Relaxed point defects in AgMg2GaS4 (Pmn21)

Each is one defect in a periodic cell, named by the atoms that it adds and removes. Nearby atoms may have rearranged, and its site needn't be the most stable one. Unless it was free, the lattice is the bulk crystal's, which may come from another functional.

One interstitial Ga atom (Ag8Ga9Mg16S32, charge +3), relaxed in r2SCAN:
65
Lattice="8.083 6.7664 -6.4902 8.083 -6.7664 -6.4902 -8.083 6.7664 -6.4902" pbc="T T T"
S 8.128 5.492 -17.184
Mg 6.051 4.609 -16.285
Mg 10.132 4.539 -16.203
S 12.125 1.218 -14.007
S 4.043 7.951 -13.924
S 4.042 1.486 -13.829
S 1.849 4.483 -13.79
S 6.236 4.484 -13.791
S 9.965 4.526 -13.761
S 1.908 11.336 -13.763
S 8.295 0.862 -13.732
Mg 1.711 2.081 -13.242
Mg 6.373 2.082 -13.246
Mg 10.174 2.213 -12.975
Ag 4.042 5.599 -13.042
Ga 8.119 5.573 -12.963
Mg 2.023 9.003 -13.007
Ga 4.041 3.343 -11.977
S 2.312 2.395 -10.751
S 5.772 2.395 -10.754
S 8.04 -1.275 -10.694
S -0.008 5.473 -10.702
S 8.093 5.472 -10.702
S 2.174 9.015 -10.569
S -2.214 2.319 -10.532
S 10.302 2.319 -10.531
S -2.139 9.033 -10.47
S 4.043 -0.977 -10.433
S 12.125 -0.949 -10.431
S 4.043 5.736 -10.428
Mg 10.117 -2.159 -9.794
Ag 0.042 7.854 -9.782
Ga 4.043 8.025 -9.784
Mg 6.037 -2.226 -9.712
Ga 4.043 1.13 -9.712
Ga 12.127 1.214 -9.74
Mg -2.051 4.625 -9.712
Mg 10.137 4.625 -9.712
Ag -0.396 0.914 -9.611
Ag 8.485 0.912 -9.61
Mg 1.968 4.655 -9.62
Mg 6.118 4.653 -9.621
S 4.043 1.294 -7.481
S 6.204 -2.24 -7.27
S -1.902 4.568 -7.273
S 7.872 -5.906 -7.243
S -0.005 0.973 -7.163
S 8.093 0.973 -7.162
S 1.883 4.431 -7.229
S 6.205 4.43 -7.229
Mg 5.993 -4.554 -6.486
Ga 8.051 -1.194 -6.472
Mg -2.018 2.235 -6.517
Ga 0.019 5.492 -6.48
Ga 8.068 5.491 -6.48
Ag 4.045 5.635 -6.497
Ag -4.037 5.774 -6.488
Ag 4.042 -1.078 -6.427
Mg 2.007 2.143 -6.435
Mg 6.08 2.141 -6.434
S -2.172 2.25 -4.08
S 2.139 2.266 -3.981
S 4.043 -0.877 -3.861
Ag -0.042 1.087 -3.292
Ga 4.042 1.3 -3.255

One interstitial Ga atom (Ag8Ga9Mg16S32, charge +1), relaxed in r2SCAN:
65
Lattice="8.083 6.7664 -6.4902 8.083 -6.7664 -6.4902 -8.083 6.7664 -6.4902" pbc="T T T"
S 8.084 5.477 -17.196
Mg 6.05 4.558 -16.247
Mg 10.111 4.554 -16.232
S 4.044 1.261 -13.956
S 4.043 8.229 -13.995
S 12.127 1.266 -13.94
S 1.832 4.503 -13.794
S 6.249 4.505 -13.791
S 9.969 4.528 -13.789
S 1.852 11.31 -13.78
S 8.178 0.932 -13.707
Mg 1.891 2.099 -13.079
Mg 6.198 2.101 -13.081
Ag 4.029 5.946 -13.12
Mg 10.119 2.225 -12.988
Ga 8.11 5.557 -12.985
Mg 1.981 9.008 -12.975
Ga 4.043 3.59 -11.973
S 8.084 -1.291 -10.707
S -0.005 5.459 -10.708
S 8.091 5.46 -10.708
S -2.165 2.255 -10.552
S 10.25 2.254 -10.55
S 2.145 2.206 -10.541
S 5.941 2.207 -10.542
S -2.169 9 -10.518
S 2.173 9.007 -10.535
S 4.042 -1.009 -10.433
S 12.126 -0.965 -10.384
S 4.043 5.786 -10.396
Mg 10.119 -2.208 -9.76
Ga 12.126 1.23 -9.781
Ag 0.004 7.85 -9.772
Mg 6.057 -2.213 -9.742
Ag -0.06 1.063 -9.697
Ga 4.043 1.136 -9.723
Ag 8.146 1.06 -9.695
Mg -2.039 4.56 -9.733
Mg 1.982 4.562 -9.669
Mg 6.104 4.562 -9.67
Mg 10.125 4.56 -9.733
Ga 4.045 8.011 -9.721
S 4.044 1.278 -7.464
S 6.198 -2.237 -7.298
S -1.848 4.542 -7.29
S 1.896 4.48 -7.25
S 6.191 4.481 -7.251
S 7.993 -5.834 -7.216
S -0.003 0.969 -7.16
S 8.089 0.97 -7.159
Mg 6.052 -4.541 -6.499
Ga 8.057 -1.209 -6.496
Ag 4.041 -1.101 -6.475
Mg -1.976 2.241 -6.485
Mg 2.01 2.165 -6.472
Mg 6.077 2.167 -6.471
Ga 0.031 5.54 -6.491
Ga 8.056 5.54 -6.49
Ag -4.039 5.638 -6.496
Ag 4.043 5.663 -6.451
S -2.168 2.241 -4.046
S 2.174 2.233 -4.029
S 4.043 -0.99 -3.931
Ag 0.001 1.084 -3.282
Ga 4.044 1.182 -3.268

S in place of one Ag atom (Ag7Ga8Mg16S33, charge +3), loosely relaxed in r2SCAN:
64
Lattice="8.083 6.7664 -6.4902 8.083 -6.7664 -6.4902 -8.083 6.7664 -6.4902" pbc="T T T"
S 8.091 5.357 -17.219
Mg 5.993 4.546 -16.268
Mg 10.147 4.457 -16.267
S 12.136 1.284 -14.025
S 4.034 8.021 -13.972
S 3.985 1.3 -13.922
S 6.196 4.545 -13.814
S 10.05 4.501 -13.807
S 1.874 11.271 -13.795
S 8.056 1.012 -13.691
S 1.873 4.497 -13.733
Mg 10.105 2.143 -13.013
Mg 1.928 2.182 -13.021
Mg 6.037 2.194 -13.009
Ga 8.132 5.295 -13.019
Ag 4.024 5.672 -12.998
Mg 1.999 8.944 -13.013
S 8.073 5.542 -10.793
S 8.067 -1.258 -10.702
S -0.057 5.483 -10.741
S 10.207 2.219 -10.557
S 2.178 8.936 -10.574
S 4.038 -1.016 -10.452
S -2.29 2.294 -10.538
S 5.827 2.256 -10.545
S 4.051 5.746 -10.453
S -2.207 8.992 -10.507
S 12.086 -0.993 -10.441
S 2.091 2.197 -10.251
Mg 6.062 -2.27 -9.782
Ag 8.03 1.118 -9.771
Mg 10.082 4.552 -9.755
Ag -0.024 7.863 -9.754
Ga 4.071 7.936 -9.818
Mg 10.09 -2.193 -9.702
Ga 12.058 1.169 -9.749
Mg -2.098 4.616 -9.748
Mg 6.055 4.579 -9.733
Mg 1.978 4.802 -9.671
Ga 4.188 1.047 -9.598
S 0.338 1.252 -9.547
S 0.202 1.1 -7.475
S 4.107 1.216 -7.371
S 6.214 -2.27 -7.331
S 6.197 4.51 -7.282
S -1.873 4.583 -7.306
S 1.893 4.633 -7.264
S 8.088 0.964 -7.227
S 8.044 -5.82 -7.146
Mg -2.074 2.291 -6.595
Mg 6.044 -4.569 -6.494
Ga 8.066 -1.209 -6.534
Ga 8.086 5.521 -6.524
Ga -0.019 5.617 -6.478
Ag -4.067 5.681 -6.535
Ag 4.096 5.736 -6.489
Ag 4.13 -1.157 -6.414
Mg 6.144 2.197 -6.447
Mg 2.204 2.382 -6.447
S -2.142 2.196 -4.154
S 2.133 2.263 -4.035
S 3.977 -0.959 -3.907
Ag -0.014 1.13 -3.213
Ga 3.994 1.207 -3.235

S in place of one Ag atom (Ag7Ga8Mg16S33, charge +1), loosely relaxed in r2SCAN:
64
Lattice="8.083 6.7664 -6.4902 8.083 -6.7664 -6.4902 -8.083 6.7664 -6.4902" pbc="T T T"
S 8.084 5.381 -17.246
Mg 6.042 4.543 -16.319
Mg 10.109 4.509 -16.318
S 12.142 1.29 -13.981
S 4.01 1.299 -13.946
S 6.19 4.541 -13.857
S 10.003 4.517 -13.857
S 4.026 8.018 -13.948
S 1.864 11.259 -13.84
S 8.075 0.999 -13.674
S 1.864 4.463 -13.739
Ga 8.105 5.46 -13.134
Mg 1.961 2.146 -12.958
Mg 6.061 2.213 -13.035
Mg 10.101 2.193 -13.029
Ag 4.017 5.638 -12.972
Mg 1.988 8.956 -13.004
S 8.08 5.545 -10.856
S 8.076 -1.293 -10.684
S -0.011 5.438 -10.712
S 5.876 2.245 -10.571
S 10.219 2.236 -10.571
S 2.179 8.955 -10.562
S -2.264 2.247 -10.486
S -2.191 8.974 -10.531
S 4.066 -1.022 -10.426
S 12.079 -1.007 -10.425
S 2.205 2.226 -10.377
S 4.052 5.767 -10.431
Ag 8.05 1.12 -9.762
Mg 6.077 4.575 -9.792
Mg 10.079 4.567 -9.796
Ga 4.058 7.948 -9.773
Mg 6.064 -2.264 -9.734
Mg 10.094 -2.237 -9.703
Ga 4.138 1.099 -9.665
Ga 12.037 1.15 -9.728
Mg -2.053 4.587 -9.721
Mg 2.029 4.638 -9.691
Ag -0.004 7.833 -9.745
S 0.099 1.724 -9.383
S 4.082 1.233 -7.412
S 6.224 -2.298 -7.286
S 0.075 1.094 -7.337
S 6.218 4.482 -7.35
S -1.883 4.588 -7.285
S 1.889 4.609 -7.266
S 8.072 -5.838 -7.156
S 8.088 0.938 -7.2
Mg 6.085 -4.608 -6.479
Ga 8.079 -1.231 -6.5
Mg 6.122 2.19 -6.481
Mg -2.089 2.309 -6.531
Mg 2.149 2.348 -6.475
Ga 8.08 5.491 -6.498
Ga -0.008 5.602 -6.467
Ag -4.105 5.679 -6.496
Ag 4.123 5.691 -6.484
Ag 4.083 -1.163 -6.449
S -2.151 2.207 -4.099
S 2.148 2.23 -4.055
S 4.018 -0.989 -3.917
Ga 4.017 1.189 -3.253
Ag -0.004 1.101 -3.211

S in place of one Ag atom (Ag7Ga8Mg16S33, charge +2, atomic moments summing to 0.7 μB), loosely relaxed in r2SCAN:
64
Lattice="8.083 6.7664 -6.4902 8.083 -6.7664 -6.4902 -8.083 6.7664 -6.4902" pbc="T T T"
S 8.075 5.358 -17.24
Mg 10.137 4.475 -16.282
Mg 5.974 4.569 -16.276
S 12.127 1.292 -14.024
S 4.032 8.034 -13.983
S 4.006 1.301 -13.918
S 10.036 4.501 -13.832
S 6.214 4.565 -13.83
S 1.864 11.277 -13.816
S 8.061 1.001 -13.684
S 1.872 4.49 -13.726
Ga 8.147 5.398 -13.069
Mg 1.944 2.175 -13.024
Mg 6.059 2.22 -13.027
Mg 10.097 2.163 -13.018
Ag 4.029 5.678 -12.999
Mg 2.003 8.955 -13.022
S 8.078 5.561 -10.817
S 8.057 -1.277 -10.693
S -0.047 5.435 -10.725
S 10.169 2.238 -10.564
S -2.311 2.267 -10.552
S 5.827 2.263 -10.563
S 2.162 8.948 -10.581
S 4.041 5.754 -10.455
S -2.192 9.006 -10.503
S 4.049 -1.023 -10.441
S 12.054 -0.984 -10.441
S 2.143 2.192 -10.239
Mg 6.058 -2.284 -9.772
Ag 8.008 1.115 -9.755
Ga 12.026 1.188 -9.767
Mg 6.062 4.585 -9.767
Mg 10.08 4.565 -9.779
Ga 4.052 7.943 -9.812
Mg 10.077 -2.201 -9.696
Mg -2.094 4.574 -9.749
Mg 1.992 4.753 -9.664
Ag -0.017 7.821 -9.748
Ga 4.19 1.051 -9.603
S 0.338 1.338 -9.484
S 0.21 1.074 -7.385
S 4.119 1.214 -7.369
S 6.225 -2.282 -7.327
S 6.202 4.495 -7.32
S -1.869 4.57 -7.31
S 1.881 4.613 -7.259
S 8.093 0.951 -7.204
S 8.047 -5.814 -7.139
Mg -2.064 2.284 -6.594
Mg 6.035 -4.572 -6.494
Ga 8.067 -1.218 -6.513
Ga 8.073 5.518 -6.538
Ga -0.021 5.609 -6.47
Ag -4.07 5.666 -6.519
Ag 4.104 5.725 -6.489
Ag 4.115 -1.182 -6.418
Mg 6.15 2.197 -6.447
Mg 2.226 2.381 -6.428
S -2.154 2.19 -4.151
S 2.144 2.252 -4.019
S 3.998 -0.963 -3.904
Ag -0.017 1.132 -3.202
Ga 4.016 1.205 -3.229

S in place of one Mg atom (Ag8Ga8Mg15S33, charge +2), loosely relaxed in r2SCAN:
64
Lattice="8.083 6.7664 -6.4902 8.083 -6.7664 -6.4902 -8.083 6.7664 -6.4902" pbc="T T T"
S 8.104 5.53 -17.217
Mg 6.081 4.578 -16.278
Mg 10.116 4.565 -16.245
S 12.115 1.281 -13.962
S 4.024 8.027 -13.974
S 3.834 1.467 -13.939
S 2.066 4.428 -13.798
S 6.227 4.511 -13.828
S 9.973 4.53 -13.795
S 1.901 11.284 -13.778
S 8.02 0.997 -13.646
S 2.175 2.435 -13.12
Mg 10.073 2.205 -13.009
Ga 8.098 5.541 -13.012
Mg 2.026 8.972 -12.964
Ga 0.034 12.331 -13.004
Mg 6.107 2.283 -12.88
Ga -0.07 5.544 -12.898
Ag 4.174 5.728 -12.95
S 8.066 -1.269 -10.675
S 0.032 5.436 -10.666
S 8.076 5.395 -10.742
S 10.26 2.232 -10.559
S -2.158 2.231 -10.528
S 5.895 2.253 -10.475
S -2.184 8.993 -10.501
S 2.129 9.003 -10.523
S 4.044 -0.963 -10.413
S 12.149 -0.984 -10.434
S 4.046 5.795 -10.424
S 2.165 2.244 -10.318
Mg 10.149 -2.232 -9.966
Ga 12.12 1.197 -9.77
Mg 6.036 -2.198 -9.735
Ag 0.022 1.123 -9.661
Ag 8.097 1.135 -9.746
Ga 4.07 1.175 -9.653
Mg -2.031 4.542 -9.723
Mg 10.105 4.527 -9.736
Mg 6.038 4.574 -9.699
Ag -0.001 7.828 -9.704
Ga 4.01 7.981 -9.745
Mg 2.08 4.603 -9.644
S 4.078 1.24 -7.377
S 6.263 -2.312 -7.279
S 6.245 4.491 -7.263
S -1.929 4.591 -7.275
S 8.152 0.888 -7.185
S 1.851 4.56 -7.223
S -0.029 0.981 -7.149
Mg 2 2.209 -6.573
Mg 6.089 -4.637 -6.486
Ag 4.076 -1.178 -6.461
Mg -2.048 2.246 -6.527
Mg 6.138 2.165 -6.481
Ga -0.039 5.592 -6.466
Ag 4.083 5.673 -6.506
Ag -4.078 5.75 -6.474
S 2.058 2.201 -4.107
S -2.242 2.284 -4.087
S 4.034 -0.976 -3.886
Ga 3.959 1.228 -3.469
Ag -0.196 0.992 -3.406
S -0.044 0.914 -0.902

S in place of one Mg atom (Ag8Ga8Mg15S33, charge -2), loosely relaxed in r2SCAN:
64
Lattice="8.083 6.7664 -6.4902 8.083 -6.7664 -6.4902 -8.083 6.7664 -6.4902" pbc="T T T"
S 8.105 5.444 -17.136
Mg 6.062 4.528 -16.183
Mg 10.182 4.571 -16.223
Ga 4.113 7.982 -16.25
S 4.114 8.066 -13.962
S 3.975 1.396 -13.925
S 12.127 1.398 -13.895
S 9.935 4.526 -13.772
S 1.912 4.554 -13.758
S 6.226 4.546 -13.731
S 1.903 11.243 -13.712
S 8.081 1.008 -13.601
Mg 6.003 2.2 -12.971
Ga 0.08 5.559 -13.02
Mg 2.077 8.932 -12.966
Mg 10.079 2.236 -12.94
Ga 8.091 5.59 -12.948
Ag 4.008 5.674 -12.92
Ga -0.076 12.018 -12.902
S 8.139 -1.297 -10.699
S 0.042 5.485 -10.709
S 8.133 5.604 -10.671
S -2.102 2.244 -10.57
S 2.262 2.258 -10.605
S 5.971 2.278 -10.508
S 10.296 2.272 -10.496
S -2.058 8.963 -10.461
S 2.223 9.01 -10.513
S 4.09 -0.965 -10.415
S 12.168 -0.965 -10.413
S 4.122 5.813 -10.343
Ag 0.158 1.17 -9.816
Ga 4.041 1.251 -9.762
Mg 2.088 4.503 -9.808
Mg 6.088 -2.157 -9.693
Mg 10.163 -2.224 -9.661
Ag 8.101 1.095 -9.703
Mg -1.973 4.547 -9.743
Mg 10.12 4.594 -9.677
Ag 0.104 7.821 -9.658
Ga 4.085 7.985 -9.669
Mg 6.141 4.593 -9.637
Ga -3.947 7.968 -9.624
S 4.023 1.205 -7.471
S 7.276 7.028 -7.527
S 8.531 -4.804 -7.344
S 6.156 -2.065 -7.256
S -1.842 4.552 -7.283
S 1.9 4.582 -7.334
S 0.017 0.994 -7.205
S 6.112 4.206 -7.202
S 8.136 1 -7.144
Mg 6.237 -4.431 -6.556
Mg 2.043 2.249 -6.599
Mg -1.962 2.24 -6.494
Ga 0.037 5.581 -6.494
Ag 4.103 5.718 -6.499
Ag -3.99 5.842 -6.487
Ag 3.954 -1.102 -6.367
Mg 6.037 1.957 -6.394
S 2.432 2.344 -4.204
S -2.186 2.313 -4.059
S 4.074 -0.991 -3.842
Ag 0.174 1.56 -3.473

S in place of one Mg atom (Ag8Ga8Mg15S33, charge +1, atomic moments summing to 0.7 μB), relaxed in r2SCAN:
64
Lattice="8.083 6.7664 -6.4902 8.083 -6.7664 -6.4902 -8.083 6.7664 -6.4902" pbc="T T T"
S 8.085 5.463 -17.199
Mg 6.062 4.552 -16.261
Mg 10.122 4.565 -16.242
S 12.08 1.285 -13.953
S 3.932 1.528 -13.999
S 4.031 8.075 -13.97
S 2.128 4.569 -13.868
S 6.245 4.527 -13.813
S 9.975 4.54 -13.789
S 1.874 11.293 -13.775
S 8.017 1.007 -13.654
S 2.215 2.502 -13.336
Mg 10.056 2.221 -13
Ga 8.106 5.574 -13.002
Mg 2.021 8.988 -12.965
Mg 6.111 2.299 -12.869
Ga 0.004 5.509 -12.936
Ag 4.232 5.791 -12.909
S 8.056 -1.265 -10.691
S 0.055 5.429 -10.689
S 8.08 5.415 -10.733
S 10.245 2.233 -10.55
S -2.178 2.243 -10.522
S 5.872 2.252 -10.469
S -2.177 8.981 -10.525
S 2.14 9.004 -10.525
S 4.045 -0.966 -10.422
S 12.151 -0.976 -10.44
S 4.051 5.792 -10.396
S 2.131 2.216 -10.309
Mg 10.139 -2.221 -9.953
Ga 12.114 1.203 -9.762
Mg 6.033 -2.206 -9.735
Ag -0.024 1.063 -9.703
Ag 8.07 1.135 -9.744
Ga 4.018 1.183 -9.657
Mg 2.085 4.549 -9.656
Mg 10.101 4.534 -9.727
Mg -2.015 4.551 -9.735
Mg 6.051 4.572 -9.694
Ag 0.003 7.821 -9.721
Ga 4.018 7.981 -9.738
S 4.061 1.205 -7.375
S 7.933 -5.908 -7.273
S 6.291 -2.321 -7.284
S 6.217 4.413 -7.263
S -1.927 4.601 -7.282
S 8.164 0.88 -7.186
S -0.036 0.992 -7.162
S 1.854 4.561 -7.225
Mg 1.997 2.203 -6.57
Mg 6.053 -4.642 -6.472
Mg 6.126 2.106 -6.491
Mg -2.034 2.256 -6.512
Ga 8.054 5.532 -6.499
Ga -0.036 5.597 -6.479
Ag 4.101 5.664 -6.515
Ag -4.095 5.762 -6.489
Ag 4.098 -1.199 -6.447
S 2.066 2.201 -4.095
S -2.223 2.27 -4.073
S 4.038 -0.986 -3.878
Ga 3.969 1.226 -3.434
Ag -0.151 1.003 -3.279

S in place of one Mg atom (Ag8Ga8Mg15S33, charge -1, atomic moments summing to 0.7 μB), loosely relaxed in r2SCAN:
64
Lattice="8.083 6.7664 -6.4902 8.083 -6.7664 -6.4902 -8.083 6.7664 -6.4902" pbc="T T T"
S 8.106 5.446 -17.174
Ga 4.114 7.972 -16.257
Mg 6.068 4.532 -16.189
Mg 10.166 4.559 -16.218
S 4.126 8.05 -13.966
S 3.968 1.393 -13.933
S 12.139 1.385 -13.911
S 9.944 4.532 -13.764
S 1.893 4.578 -13.78
S 6.233 4.535 -13.737
S 1.962 11.249 -13.749
S 8.082 1 -13.645
Mg 6.011 2.179 -12.998
Mg 10.076 2.222 -12.966
Ga 8.091 5.588 -12.962
Mg 2.097 8.93 -12.977
Ag 4.022 5.663 -12.933
Ga 0.004 11.976 -12.932
S 8.134 -1.295 -10.718
S 0.031 5.501 -10.726
S 8.122 5.542 -10.66
S -2.104 2.251 -10.567
S 2.224 2.263 -10.617
S 5.946 2.223 -10.537
S 10.295 2.238 -10.52
S -2.131 8.989 -10.51
S 2.233 9.009 -10.525
S 4.057 -0.973 -10.426
S 12.177 -0.977 -10.428
S 4.102 5.811 -10.363
Ag 0.146 1.165 -9.771
Ga 4.004 1.237 -9.777
Mg 2.067 4.514 -9.803
Mg 6.072 -2.152 -9.748
Mg 10.162 -2.194 -9.693
Ag 8.099 1.084 -9.713
Mg 6.085 4.518 -9.725
Mg 10.152 4.547 -9.718
Mg -1.977 4.56 -9.74
Ag 0.056 7.86 -9.711
Ga 4.104 7.992 -9.695
Ga -3.979 7.958 -9.631
S 4.004 1.263 -7.479
S 7.419 7.197 -7.362
S 6.155 -2.025 -7.309
S 6.163 4.304 -7.265
S -1.834 4.534 -7.284
S 1.911 4.571 -7.325
S 0.009 0.989 -7.183
S 8.135 1.038 -7.158
S 8.66 -4.671 -7.088
Mg 6.134 -4.328 -6.534
Ga 8.142 -1.163 -6.538
Mg -1.966 2.233 -6.458
Mg 2.014 2.25 -6.548
Ga 0.041 5.582 -6.51
Ag 4.097 5.72 -6.506
Ag -3.933 5.848 -6.493
Ag 3.959 -1.051 -6.398
Mg 6.037 2.03 -6.448
S 2.264 2.272 -4.102
S -2.096 2.264 -4
S 4.073 -0.99 -3.873
Ag 0.233 1.196 -3.133

S in place of one Mg atom (Ag8Ga8Mg15S33, charge +3, atomic moments summing to 0.7 μB), loosely relaxed in r2SCAN:
64
Lattice="8.083 6.7664 -6.4902 8.083 -6.7664 -6.4902 -8.083 6.7664 -6.4902" pbc="T T T"
S 8.123 5.527 -17.18
Mg 6.071 4.564 -16.235
Mg 10.14 4.551 -16.19
S 3.682 1.337 -14.018
S 12.167 1.272 -13.951
S 4.036 7.955 -13.953
S 1.909 4.331 -13.85
S 6.183 4.504 -13.787
S 9.937 4.507 -13.755
S 1.965 11.253 -13.799
S 7.992 0.999 -13.666
S 2.004 2.22 -13.177
Mg 10.076 2.164 -13.017
Ga 8.064 5.539 -12.987
Ag 3.978 5.601 -13.029
Mg 6.055 2.253 -12.897
Mg 2.054 8.926 -12.949
Ga 0.146 12.204 -12.926
S 8.049 -1.248 -10.69
S 0.016 5.435 -10.687
S 8.081 5.493 -10.707
S 10.268 2.211 -10.566
S -2.158 2.213 -10.511
S 5.896 2.265 -10.484
S 4.062 5.81 -10.461
S -2.166 8.991 -10.497
S 2.173 9.011 -10.511
S 12.145 -1.009 -10.419
S 4.029 -0.948 -10.404
S 2.152 2.262 -10.148
Mg 10.116 -2.223 -9.959
Mg 6.029 -2.196 -9.761
Ga 12.111 1.17 -9.756
Mg 10.094 4.511 -9.784
Ag 0.026 1.148 -9.674
Ag 8.095 1.141 -9.746
Mg -2.032 4.541 -9.723
Mg 6.051 4.597 -9.734
Mg 2.085 4.678 -9.664
Ag 0.042 7.818 -9.722
Ga 4.055 7.978 -9.745
Ga 4.097 1.179 -9.63
S 4.117 1.28 -7.358
S 8.346 -5.666 -7.294
S 6.205 -2.246 -7.3
S -1.925 4.562 -7.275
S 6.292 4.627 -7.269
S 8.149 0.917 -7.188
S -0.045 0.965 -7.183
S 1.847 4.594 -7.246
Mg 1.987 2.227 -6.664
Mg 6.052 -4.504 -6.451
Ag 3.998 -1.127 -6.487
Mg -2.052 2.218 -6.498
Mg 6.172 2.25 -6.48
Ga -0.054 5.605 -6.474
Ag 4.043 5.662 -6.473
Ga 7.979 -1.2 -6.427
Ag -4.025 5.724 -6.448
S 2.091 2.234 -4.195
S -2.167 2.257 -4.048
S 4.032 -1 -3.919
Ga 3.962 1.206 -3.574
Ag -0.022 1.107 -3.32

S in place of one Ga atom (Ag8Ga7Mg16S33, charge +3), loosely relaxed in r2SCAN:
64
Lattice="8.083 6.7664 -6.4902 8.083 -6.7664 -6.4902 -8.083 6.7664 -6.4902" pbc="T T T"
S 8.081 5.495 -17.192
Mg 6.067 4.553 -16.226
Mg 10.093 4.553 -16.226
S 4.017 1.362 -13.95
S 12.147 1.367 -13.951
S 4.063 8.017 -13.956
S 6.206 4.508 -13.777
S 9.945 4.503 -13.779
S 1.857 11.26 -13.774
S 8.082 0.972 -13.722
S 1.762 4.661 -13.69
Mg 6.084 2.203 -12.968
Mg 10.079 2.202 -12.966
Ga 8.077 5.571 -12.981
Ag 4.106 5.667 -12.951
Ga -0.001 12.312 -12.968
Mg 1.973 2.071 -12.914
Mg 2.13 9.004 -12.941
S 0.001 5.525 -10.861
S 8.084 -1.254 -10.749
S 8.081 5.482 -10.711
S 5.936 2.221 -10.503
S 10.23 2.222 -10.501
S -2.166 2.258 -10.516
S 2.165 2.26 -10.517
S -2.15 8.981 -10.522
S 2.151 8.982 -10.523
S 4.011 -0.974 -10.432
S 12.151 -0.974 -10.434
S 4.076 5.811 -10.418
Mg 6.03 -2.17 -9.918
Mg 10.135 -2.173 -9.911
Ag 0 1.086 -9.702
Ag 8.083 1.079 -9.741
Ga 4.042 1.199 -9.747
Ga 12.122 1.197 -9.745
Mg -2.155 4.54 -9.717
Mg 2.157 4.542 -9.717
Mg 6.076 4.558 -9.736
Mg 10.088 4.558 -9.735
Ag 0.002 7.811 -9.731
Ga 4.055 7.993 -9.741
S 4.022 1.254 -7.468
S -1.88 4.543 -7.304
S 1.878 4.545 -7.305
S 6.223 4.495 -7.284
S 8.083 -5.811 -7.219
S 6.325 -2.097 -7.194
S 8.086 0.768 -7.221
S 0 0.976 -7.171
Ga -0.001 5.572 -6.55
S 8.079 -1.221 -6.514
Ag 3.941 -1.081 -6.452
Mg -1.987 2.206 -6.5
Mg 1.988 2.207 -6.502
Mg 5.955 2.239 -6.45
Ag -4.067 5.715 -6.518
Ag 4.064 5.719 -6.52
Mg 6.109 -4.701 -6.421
S -2.164 2.267 -4.037
S 2.166 2.265 -4.039
S 4.008 -0.957 -3.924
Ag 0.001 1.097 -3.292
Ga 4.029 1.225 -3.25

S in place of one Ga atom (Ag8Ga7Mg16S33, charge +1), relaxed in r2SCAN:
64
Lattice="8.083 6.7664 -6.4902 8.083 -6.7664 -6.4902 -8.083 6.7664 -6.4902" pbc="T T T"
S 8.083 5.483 -17.205
Mg 6.055 4.555 -16.247
Mg 10.11 4.555 -16.246
S 4.042 1.29 -13.96
S 12.125 1.3 -13.958
S 4.051 8.053 -13.956
S 1.975 4.527 -13.753
S 6.23 4.505 -13.8
S 9.939 4.506 -13.798
S 1.865 11.286 -13.782
S 8.082 0.97 -13.652
Mg 2.012 2.157 -12.971
Mg 6.072 2.203 -12.983
Mg 10.09 2.203 -12.981
Ga 8.083 5.564 -12.996
Ag 4.131 5.68 -12.97
Mg 2.036 8.983 -12.984
S 8.084 -1.284 -10.693
S -0.008 5.502 -10.702
S 8.082 5.477 -10.718
S -2.163 2.247 -10.532
S 2.158 2.247 -10.535
S 5.9 2.248 -10.535
S 10.263 2.246 -10.533
S -2.163 8.992 -10.54
S 2.16 8.992 -10.541
S 4.03 -0.973 -10.424
S 12.136 -0.973 -10.428
S 4.053 5.796 -10.418
Mg 6.033 -2.193 -9.771
Mg 10.136 -2.197 -9.771
Ag 8.08 1.139 -9.789
Ga 4.031 1.202 -9.75
Ag -0.002 1.085 -9.715
Ga 12.131 1.2 -9.746
Mg -2.09 4.544 -9.723
Mg 2.083 4.547 -9.732
Mg 6.057 4.564 -9.741
Mg 10.104 4.562 -9.739
Ag -0.001 7.873 -9.686
Ga 4.046 7.976 -9.748
S 4.029 1.291 -7.47
S 8.076 0.995 -7.255
S -1.865 4.529 -7.288
S 1.865 4.53 -7.295
S 6.213 4.522 -7.295
S 8.083 -5.785 -7.189
S 6.121 -2.222 -7.249
S -0.002 0.978 -7.168
Mg 6.075 -4.609 -6.476
S 8.077 -1.237 -6.496
Ag 3.946 -1.071 -6.473
Mg -1.999 2.21 -6.492
Mg 1.996 2.212 -6.495
Mg 6.04 2.222 -6.492
Ga 0.001 5.559 -6.489
Ga 8.081 5.565 -6.5
Ag -4.046 5.667 -6.498
Ag 4.043 5.673 -6.5
S -2.171 2.257 -4.04
S 2.171 2.252 -4.044
S 4.025 -0.975 -3.926
Ag -0.001 1.095 -3.261
Ga 4.035 1.206 -3.259
